Relaxed structures from a DFT study of the reaction O-H* + Ti(OiPr)4 → O-Ti(OiPr)3* + iPrOH (first ligand exchange) on Ge(100)-(2×1), with one OH and one H on each dimer, and every OH on the same side of the row

They can include metastable forms and reference structures, such as a clean host or a free molecule. Learned potentials proposed many of the starting structures, and made any amorphous part.

A slab (C9Ge56H44O7Ti), relaxed in r2SCAN+rVV10 with the first 32 atoms held:
117
Lattice="11.3135 0 0 0 11.3135 0 0 0 30" pbc="T T F"
H 3.678 0.85 6.012
H 9.329 0.845 6
H 4.81 1.982 6.005
H 10.466 1.981 6.005
H 0.845 3.673 6
H 6.507 3.678 6.011
H 1.98 4.81 6.005
H 7.639 4.81 6.005
H 3.673 6.502 6
H 9.335 6.507 6.012
H 4.809 7.638 6.005
H 10.467 7.639 6.005
H 0.85 9.335 6.012
H 6.502 9.33 6
H 1.982 10.467 6.005
H 7.637 10.466 6.005
Ge 2.828 0 6.94
Ge 8.485 0 6.94
Ge 0 2.828 6.94
Ge 5.657 2.828 6.94
Ge 2.828 5.657 6.94
Ge 8.485 5.657 6.94
Ge 0 8.485 6.94
Ge 5.657 8.485 6.94
Ge 1.414 1.414 8.354
Ge 7.071 1.414 8.354
Ge 4.243 4.243 8.354
Ge 9.899 4.243 8.354
Ge 1.414 7.071 8.354
Ge 7.071 7.071 8.354
Ge 4.243 9.899 8.354
Ge 9.899 9.899 8.354
Ge 11.296 0.021 9.764
Ge 2.804 2.846 9.757
Ge 8.515 2.803 9.757
Ge 0.015 5.638 9.761
Ge 5.636 5.681 9.758
Ge 2.84 8.476 9.766
Ge 8.464 8.504 9.759
Ge 5.679 11.288 9.758
Ge 4.238 1.406 11.082
Ge 7.084 4.245 11.074
Ge 9.895 7.075 11.097
Ge 1.413 9.915 11.118
Ge 1.403 4.232 11.244
Ge 4.237 7.076 11.242
Ge 7.077 9.898 11.249
Ge 9.908 1.412 11.259
Ge 5.677 2.814 12.414
Ge 2.839 0.015 12.494
Ge 8.494 5.642 12.463
Ge 11.303 8.489 12.473
Ge 0.004 2.824 12.73
Ge 2.817 5.651 12.677
Ge 5.655 8.488 12.698
Ge 8.491 11.311 12.71
Ge 4.318 4.154 13.926
Ge 6.994 1.487 13.986
Ge 9.824 4.309 14.035
Ge 7.131 6.989 13.988
Ge 1.337 7.128 13.991
Ge 9.961 9.828 14.045
Ge 4.189 9.971 14.026
Ge 1.501 1.361 14.067
Ge 6.158 5.111 15.213
Ge 5.161 0.521 15.277
Ge 3.422 2.339 15.279
Ge 7.938 3.342 15.261
Ge 10.798 6.18 15.278
Ge 8.996 7.933 15.257
Ge 2.344 8.949 15.256
Ge 0.581 10.734 15.258
H 5.607 0.17 16.703
H 8.246 2.961 16.715
H 11.174 5.85 16.732
H 2.679 8.526 16.69
O 3.248 3.115 16.881
O 5.675 5.614 16.875
O 8.499 8.397 16.927
O 0.233 11.159 16.959
H 10.999 3.314 17.19
H 4.992 5.011 17.203
H 7.797 7.81 17.233
H 2.658 2.646 17.511
H 4.581 9.766 17.949
H 10.129 2.107 18.148
C 10.66 3.061 18.199
O 2.866 10.809 18.22
H 1.612 4.64 18.286
Ti 1.216 0.168 18.442
H 10.885 8.636 18.439
H 9.956 3.829 18.527
H 9.285 10.603 18.523
O 1.451 1.985 18.656
C 3.983 10.145 18.79
H 5.069 0.689 18.96
H 2.944 8.267 19.037
C 0.537 2.975 19.136
C 1.27 4.299 19.265
C 10.841 8.562 19.528
C 3.521 8.972 19.637
C 9.254 10.522 19.612
C 4.804 11.147 19.582
H 0.607 5.058 19.686
H 10.045 7.858 19.779
O 0.319 10.813 19.839
H 2.138 4.193 19.917
H 0.474 8.17 19.902
H 8.413 9.878 19.875
H 9.086 0.197 20.045
H 5.722 10.685 19.95
H 0.195 2.653 20.13
H 4.381 8.444 20.054
C 10.552 9.928 20.128
H 4.228 0.195 20.438
H 2.894 9.326 20.459
H 10.511 9.846 21.221

A slab (C9Ge56H44O7Ti), relaxed in r2SCAN+rVV10 with the first 32 atoms held:
117
Lattice="11.3135 0 0 0 11.3135 0 0 0 30" pbc="T T F"
H 3.678 0.85 6.012
H 9.329 0.845 6
H 4.81 1.982 6.005
H 10.466 1.981 6.005
H 0.845 3.673 6
H 6.507 3.678 6.011
H 1.98 4.81 6.005
H 7.639 4.81 6.005
H 3.673 6.502 6
H 9.335 6.507 6.012
H 4.809 7.638 6.005
H 10.467 7.639 6.005
H 0.85 9.335 6.012
H 6.502 9.33 6
H 1.982 10.467 6.005
H 7.637 10.466 6.005
Ge 2.828 0 6.94
Ge 8.485 0 6.94
Ge 0 2.828 6.94
Ge 5.657 2.828 6.94
Ge 2.828 5.657 6.94
Ge 8.485 5.657 6.94
Ge 0 8.485 6.94
Ge 5.657 8.485 6.94
Ge 1.414 1.414 8.354
Ge 7.071 1.414 8.354
Ge 4.243 4.243 8.354
Ge 9.899 4.243 8.354
Ge 1.414 7.071 8.354
Ge 7.071 7.071 8.354
Ge 4.243 9.899 8.354
Ge 9.899 9.899 8.354
Ge 11.291 0.02 9.759
Ge 2.811 2.85 9.763
Ge 8.503 2.803 9.759
Ge 0.031 5.632 9.757
Ge 5.634 5.675 9.759
Ge 2.844 8.464 9.761
Ge 8.464 8.509 9.758
Ge 5.67 11.306 9.767
Ge 4.243 1.432 11.117
Ge 7.064 4.233 11.087
Ge 9.913 7.074 11.073
Ge 1.408 9.9 11.093
Ge 9.899 1.411 11.25
Ge 4.234 7.062 11.245
Ge 7.068 9.907 11.243
Ge 1.424 4.24 11.257
Ge 8.514 5.637 12.414
Ge 5.66 2.848 12.504
Ge 0.002 8.477 12.465
Ge 2.824 11.309 12.462
Ge 8.48 0.004 12.709
Ge 0.002 2.826 12.703
Ge 2.836 5.651 12.728
Ge 5.65 8.483 12.677
Ge 7.157 6.983 13.917
Ge 1.471 1.334 14.017
Ge 7.011 1.492 14.034
Ge 9.828 4.312 13.993
Ge 1.341 7.14 14.02
Ge 9.956 9.817 14.008
Ge 4.173 9.961 13.993
Ge 4.322 4.193 14.085
Ge 8.989 7.925 15.225
Ge 5.157 0.482 15.264
Ge 3.373 2.247 15.255
Ge 7.988 3.356 15.284
Ge 6.255 5.178 15.278
Ge 10.785 6.168 15.26
Ge 2.316 9.005 15.265
Ge 0.523 10.763 15.256
H 5.497 0.064 16.7
H 8.425 3.003 16.712
H 11.128 5.795 16.711
H 2.688 8.667 16.717
O 2.926 2.622 16.947
O 6.097 5.963 16.878
O 8.487 8.379 16.892
O 0.068 11.234 16.935
H 7.786 7.778 17.183
H 2.875 6.305 17.329
H 10.67 10.667 17.256
H 5.432 5.532 17.461
H 7.243 1.388 18.012
O 5.575 2.526 18.174
O 4.029 4.965 18.348
Ti 3.894 3.126 18.386
C 3.072 6.024 18.375
H 1.357 4.708 18.464
H 4.601 7.527 18.618
C 6.625 1.814 18.815
H 0.931 1.377 18.899
H 7.788 3.622 19.002
C 1.776 5.556 19.012
H 1.035 6.358 19.005
H 5.451 0.016 19.056
C 3.679 7.207 19.105
H 2.983 8.048 19.115
C 7.455 2.792 19.627
C 6.063 0.686 19.662
C 0.862 1.718 19.933
O 3.133 2.505 19.873
H 0.449 2.73 19.945
H 8.333 2.295 20.046
H 1.954 5.251 20.046
H 6.873 0.105 20.106
H 3.905 6.93 20.138
H 6.857 3.196 20.448
H 0.172 1.06 20.466
H 5.442 1.093 20.465
H 2.619 0.68 20.601
C 2.222 1.704 20.607
C 2.176 2.212 22.037
H 1.774 3.227 22.061
H 3.176 2.224 22.473
H 1.538 1.572 22.649
